Relaxed surfaces of HgBeSe2 (I-42d)

Miller indices refer to the conventional cell with roughly a = 5.7 Å, c = 10.9 Å. A slab's termination, or an adsorbate's site, needn't be the most stable one. Unless it was free, the lattice is the bulk crystal's, which may come from another functional.

A (102) slab (12 Be, 12 Hg and 24 Se atoms), relaxed in r2SCAN+rVV10:
48
Lattice="5.7209 0 0 0 15.7147 0 0 0 24.4369" pbc="T T F"
Se 4.416 2.307 6.893
Se 4.676 5.87 7.098
Se 3.94 13.687 7.186
Se 4.162 9.413 7.409
Hg 5.395 0.059 7.717
Be 5.436 3.978 7.793
Hg 5.405 11.656 7.811
Be 5.432 7.744 7.876
Hg 2.978 1.849 9.072
Hg 2.944 5.813 9.062
Se 1.434 7.97 9.14
Be 2.908 9.66 9.216
Be 2.971 13.609 9.172
Se 1.855 11.646 9.261
Se 1.19 3.822 9.355
Se 1.554 15.347 9.502
Se 4.389 13.758 10.948
Se 4.723 1.724 11.171
Se 3.99 9.582 11.223
Be 0.094 15.478 11.245
Be 0.063 3.702 11.301
Hg 0.106 11.512 11.302
Se 4.295 5.368 11.397
Hg 0.015 7.578 11.412
Hg 2.875 1.652 13.025
Se 1.434 3.862 13.04
Be 2.924 5.528 13.136
Hg 2.966 13.433 13.135
Be 2.955 9.467 13.192
Se 1.129 15.362 13.214
Se 1.863 7.505 13.266
Se 1.529 11.186 13.488
Se 4.414 9.597 14.935
Se 4.051 5.408 15.082
Se 4.715 13.298 15.176
Be 0.047 15.284 15.221
Se 4.294 1.26 15.297
Be 0.111 11.336 15.265
Hg 0.084 3.417 15.375
Hg 0.118 7.381 15.365
Be 2.571 1.485 16.561
Be 2.575 5.251 16.644
Hg 2.544 13.288 16.626
Hg 2.535 9.171 16.72
Se 1.302 15.532 17.027
Se 1.815 3.359 17.339
Se 1.079 11.258 17.251
Se 1.556 6.923 17.543

A (110) slab (6 Be, 6 Hg and 12 Se atoms), relaxed in r2SCAN+rVV10:
24
Lattice="6.736 0 0 -1.8771 6.4691 0 0 0 24.7619" pbc="T T F"
Se -0.9 5.406 6.909
Se 3.618 2.742 7.404
Hg 3.071 0.238 7.695
Be 5.629 3.471 7.823
Se 0.341 2.539 9.113
Hg -1.83 6.34 9.213
Be 2.499 3.202 9.277
Se 2.477 5.404 9.643
Se 3.419 2.161 11.077
Hg -0.88 3.177 11.44
Be 1.551 6.406 11.413
Se -0.61 5.819 11.564
Se 2.758 5.819 13.197
Hg 2.488 3.177 13.322
Be -1.817 6.406 13.349
Se 0.051 2.161 13.685
Se -0.891 5.404 15.119
Be -0.869 3.202 15.484
Hg 1.538 6.34 15.548
Se 3.709 2.539 15.649
Be 2.261 3.471 16.939
Hg 6.439 0.238 17.067
Se 0.25 2.742 17.358
Se 2.468 5.406 17.852

A (001) slab (6 Be, 6 Hg and 12 Se atoms), relaxed in r2SCAN+rVV10 with the first 10 atoms held:
24
Lattice="5.7209 0 0 0 5.7209 0 0 0 30.298" pbc="T T F"
Be 0 0 12.456
Hg 2.86 2.86 12.456
Se 1.071 1.43 13.802
Se 4.65 4.291 13.802
Hg 2.86 0 15.149
Be 0 2.86 15.149
Se 4.291 1.79 16.495
Se 1.43 3.931 16.495
Hg 0 0 17.842
Be 2.86 2.86 17.842
Hg 0 0 8.005
Se 1.907 1.505 8.311
Se 3.814 4.216 8.311
Be 2.86 0 9.729
Hg 0 2.86 9.727
Se 4.284 1.075 11.111
Se 1.436 4.646 11.111
Se 1.777 1.423 19.192
Se 3.944 4.298 19.192
Be 2.86 0 20.555
Hg 0 2.86 20.571
Be 0 0 22.012
Se 4.115 1.221 22.001
Se 1.606 4.5 22.001

A (103) slab (16 Be, 16 Hg and 32 Se atoms), relaxed in r2SCAN+rVV10 with the first 22 atoms held:
64
Lattice="10.5277 0 0 3.1089 11.0114 0 0 0 26.3051" pbc="T T F"
Be 10.775 2.903 11.252
Be 12.329 8.408 11.252
Se 2.393 3.409 11.632
Se 3.947 8.915 11.632
Be 3.957 1.855 12.012
Be 5.511 7.361 12.012
Se 5.907 2.791 12.583
Se 7.461 8.296 12.583
Hg 7.666 0.808 12.772
Hg 9.22 6.314 12.772
Se 10.007 2.007 13.153
Se 11.561 7.513 13.153
Hg 2.402 5.266 13.533
Hg 3.957 10.772 13.533
Se 3.384 0.531 13.722
Se 4.939 6.036 13.722
Be 6.112 4.219 14.293
Be 7.666 9.725 14.293
Se 8.257 4.726 14.673
Se 9.812 10.231 14.673
Be 9.821 3.172 15.053
Be 11.375 8.678 15.053
Se 11.49 10.34 6.94
Hg 3.069 9.216 7.384
Se 3.813 3.483 7.519
Se 5.568 8.943 7.521
Hg 1.692 2.48 8.232
Se 7.091 2.225 8.281
Se 8.651 7.63 8.409
Be 5.007 2.033 8.627
Be 8.345 0.447 8.75
Be 6.534 7.416 8.711
Se 12.099 7.125 9.42
Be 10.063 6.41 9.474
Se 10.467 1.377 9.574
Hg 3.213 5.142 9.691
Hg 4.993 10.387 9.718
Se 4.202 0.67 10.135
Se 5.678 6.11 10.177
Hg 7.04 3.758 10.368
Hg 8.714 9.346 10.416
Se 9.554 4.687 10.671
Se 11.166 10.271 10.688
Se 1.266 4.071 15.641
Se 2.813 9.65 15.614
Hg 2.884 1.947 15.936
Hg 4.462 7.6 15.879
Se 5.274 3.296 16.13
Se 6.883 8.774 16.162
Hg 6.633 1.012 16.6
Hg 8.446 6.627 16.614
Se 9.31 1.726 16.755
Be 1.737 5.808 16.841
Se 10.884 7.465 16.886
Be 5.253 4.889 17.593
Be 3.224 10.762 17.559
Be 6.887 10.327 17.662
Se 3.567 6.15 17.912
Se 2.107 0.604 17.996
Hg 8.318 3.574 18.061
Se 6.995 5.526 18.745
Se 5.432 0.092 18.815
Hg 10.788 9.994 18.94
Se 13.169 9.83 19.376
